Relaxed surfaces of GeSi3 (R-3m)

Miller indices refer to the conventional cell with roughly a = 7.8 Å, c = 9.5 Å. A slab's termination, or an adsorbate's site, needn't be the most stable one. Unless it was free, the lattice is the bulk crystal's, which may come from another functional.

A (10-11) slab (6 Ge and 18 Si atoms), relaxed in r2SCAN:
24
Lattice="5.4945 0 0 0.0019 5.4945 0 0 0 28.9822" pbc="T T F"
Ge 4.372 1.123 6.771
Si 2.732 2.764 7.582
Si 0.622 2.012 8.285
Si 3.484 4.873 8.285
Si 2.016 0.631 9.661
Si 4.865 3.478 9.661
Si 3.414 2.081 10.968
Ge 0.699 4.797 11.127
Ge 4.762 0.733 12.438
Si 2.096 3.4 12.453
Si 0.694 2.066 13.818
Si 3.43 4.801 13.818
Si 2.068 0.692 15.164
Si 4.804 3.427 15.164
Si 3.402 2.093 16.529
Ge 0.736 4.76 16.544
Ge 4.799 0.696 17.855
Si 2.084 3.411 18.014
Si 0.633 2.014 19.321
Si 3.482 4.862 19.321
Si 2.014 0.619 20.697
Si 4.876 3.481 20.697
Si 2.767 2.729 21.4
Ge 1.127 4.369 22.212

A (02-21) slab (8 Ge and 24 Si atoms), relaxed in r2SCAN:
32
Lattice="7.7691 0 0 -3.8819 6.7298 0 0 0 24.2287" pbc="T T F"
Ge -2.854 6.136 6.424
Si -1.009 2.804 7.321
Si 0.955 6.203 7.321
Si 2.952 2.782 7.476
Si 2.797 0.479 7.737
Ge 6.935 0.482 7.681
Si 0.963 3.931 7.722
Si 4.87 4.067 7.737
Si 2.907 0.571 10.118
Si 6.806 0.556 10.118
Si 4.845 3.926 10.118
Ge 1.002 3.909 10.19
Si 4.858 1.682 10.836
Si 0.971 1.635 10.937
Si 2.956 5.072 10.937
Ge -0.998 5.064 10.982
Ge 4.888 1.664 13.246
Si 0.934 1.656 13.292
Si 2.919 5.093 13.292
Si -0.968 5.046 13.393
Ge 2.888 2.819 14.039
Si -0.955 2.802 14.111
Si -2.916 6.172 14.111
Si 0.982 6.157 14.111
Si -0.98 2.661 16.492
Si 2.927 2.797 16.506
Ge -3.045 6.246 16.547
Si 1.093 6.249 16.492
Si 0.938 3.946 16.752
Si 2.935 0.525 16.908
Si 4.899 3.925 16.908
Ge 6.744 0.592 17.805

A (0001) slab (8 Ge and 24 Si atoms), relaxed in r2SCAN:
32
Lattice="7.7718 0 0 -3.8859 6.7305 0 0 0 24.2218" pbc="T T F"
Ge 0 4.487 6.461
Si 1.874 1.082 7.355
Si 5.898 1.082 7.355
Si 3.886 4.567 7.355
Ge 3.886 2.244 7.642
Si 0 2.388 7.737
Si -1.817 5.536 7.737
Si 1.817 5.536 7.737
Si 0 2.27 10.119
Si -1.92 5.595 10.119
Si 1.92 5.595 10.119
Ge 3.886 2.244 10.182
Ge 0 0 10.881
Si -1.91 3.384 10.934
Si 1.91 3.384 10.934
Si 0 6.692 10.934
Ge 0 0 13.341
Si 3.886 0.038 13.288
Si 1.976 3.346 13.288
Si 5.796 3.346 13.288
Ge 0 4.487 14.04
Si 1.966 1.135 14.102
Si 5.806 1.135 14.102
Si 3.886 4.46 14.102
Si 2.068 1.194 16.485
Si 5.703 1.194 16.485
Si 3.886 4.342 16.485
Ge 0 4.487 16.58
Si 0 2.164 16.867
Si -2.012 5.649 16.867
Si 2.012 5.649 16.867
Ge 3.886 2.244 17.761

A (10-10) slab (10 Ge and 30 Si atoms), relaxed in r2SCAN:
40
Lattice="7.7718 0 0 0 9.5136 0 0 0 25.1176" pbc="T T F"
Ge 0 9.446 7.129
Si 1.777 1.493 7.971
Si 5.995 1.493 7.971
Si 3.886 0.497 8.15
Si 1.887 3.769 8.518
Si 5.885 3.769 8.518
Ge 3.886 4.981 9.041
Si 0 5.124 9.002
Si 0 7.679 9.112
Ge 3.886 7.762 9.108
Si 1.958 1.154 10.344
Si 5.814 1.154 10.344
Si 1.91 8.293 10.383
Si 5.862 8.293 10.383
Si 3.886 2.003 11.396
Ge 0 4.41 11.371
Si 3.886 4.381 11.422
Ge 0 1.965 11.453
Si 1.96 5.177 12.523
Si 5.811 5.177 12.523
Si 1.925 7.507 12.594
Si 5.846 7.507 12.594
Si 0 1.168 13.721
Ge 3.886 1.207 13.665
Si 0 8.304 13.696
Ge 3.886 8.274 13.747
Si 1.976 4.392 14.734
Si 5.796 4.392 14.734
Si 1.928 2.018 14.773
Si 5.844 2.018 14.773
Ge 0 4.923 16.01
Si 3.886 5.006 16.006
Si 3.886 7.561 16.116
Ge 0 7.704 16.076
Si 1.999 8.915 16.6
Si 5.772 8.915 16.6
Si 0 2.674 16.967
Si 2.109 1.679 17.147
Si 5.663 1.679 17.147
Ge 3.886 3.238 17.988

A (10-14) slab (10 Ge and 30 Si atoms), relaxed in r2SCAN:
40
Lattice="7.7718 0 0 0 9.5179 0 0 0 25.112" pbc="T T F"
Ge 3.886 1.505 7.128
Si 2.048 0.031 8.035
Si 5.723 0.031 8.035
Si 0 1.167 7.95
Si 1.924 7.196 8.348
Si 5.848 7.196 8.348
Ge 3.886 5.916 8.884
Si 3.886 3.335 9.087
Si 0 6.062 9.071
Ge 0 3.407 9.163
Si 1.952 0.454 10.366
Si 5.82 0.454 10.366
Si 1.99 2.813 10.406
Si 5.782 2.813 10.406
Ge 3.886 6.735 11.33
Si 0 6.658 11.392
Ge 0 9.086 11.414
Si 3.886 9.152 11.427
Si 1.936 5.922 12.5
Si 5.835 5.922 12.5
Si 1.936 3.596 12.612
Si 5.835 3.596 12.612
Ge 0 0.432 13.698
Si 3.886 0.366 13.685
Si 0 2.86 13.72
Ge 3.886 2.783 13.782
Si 1.99 6.705 14.706
Si 5.782 6.705 14.706
Si 1.952 9.064 14.746
Si 5.82 9.064 14.746
Ge 0 6.111 15.949
Si 0 3.456 16.041
Si 3.886 6.183 16.025
Ge 3.886 3.602 16.228
Si 1.924 2.322 16.764
Si 5.848 2.322 16.764
Si 2.048 9.487 17.077
Si 5.723 9.487 17.077
Si 0 8.351 17.162
Ge 3.886 8.013 17.984

A (10-14) slab (10 Ge and 30 Si atoms), relaxed in r2SCAN:
40
Lattice="7.7718 0 0 0 9.5179 0 0 0 25.112" pbc="T T F"
Ge 3.886 1.461 7.158
Si 0 1.274 7.605
Si 1.995 0.063 8.025
Si 5.776 0.063 8.025
Si 1.922 7.244 8.43
Si 5.85 7.244 8.43
Ge 3.886 5.92 8.88
Si 3.886 3.326 9.09
Ge 0 3.38 9.138
Si 0 6.016 9.072
Si 1.957 0.444 10.358
Si 5.814 0.444 10.358
Si 1.985 2.811 10.404
Si 5.787 2.811 10.404
Ge 3.886 6.733 11.332
Si 0 6.675 11.384
Ge 0 9.097 11.41
Si 3.886 9.152 11.427
Si 1.934 5.923 12.499
Si 5.837 5.923 12.499
Si 1.934 3.595 12.613
Si 5.837 3.595 12.613
Ge 0 0.421 13.702
Si 3.886 0.366 13.685
Si 0 2.843 13.728
Ge 3.886 2.785 13.78
Si 1.985 6.707 14.708
Si 5.787 6.707 14.708
Si 1.957 9.074 14.754
Si 5.814 9.074 14.754
Si 0 3.502 16.04
Ge 0 6.138 15.974
Si 3.886 6.192 16.022
Ge 3.886 3.598 16.232
Si 1.922 2.274 16.682
Si 5.85 2.274 16.682
Si 1.995 9.455 17.087
Si 5.776 9.455 17.087
Si 0 8.244 17.507
Ge 3.886 8.057 17.954
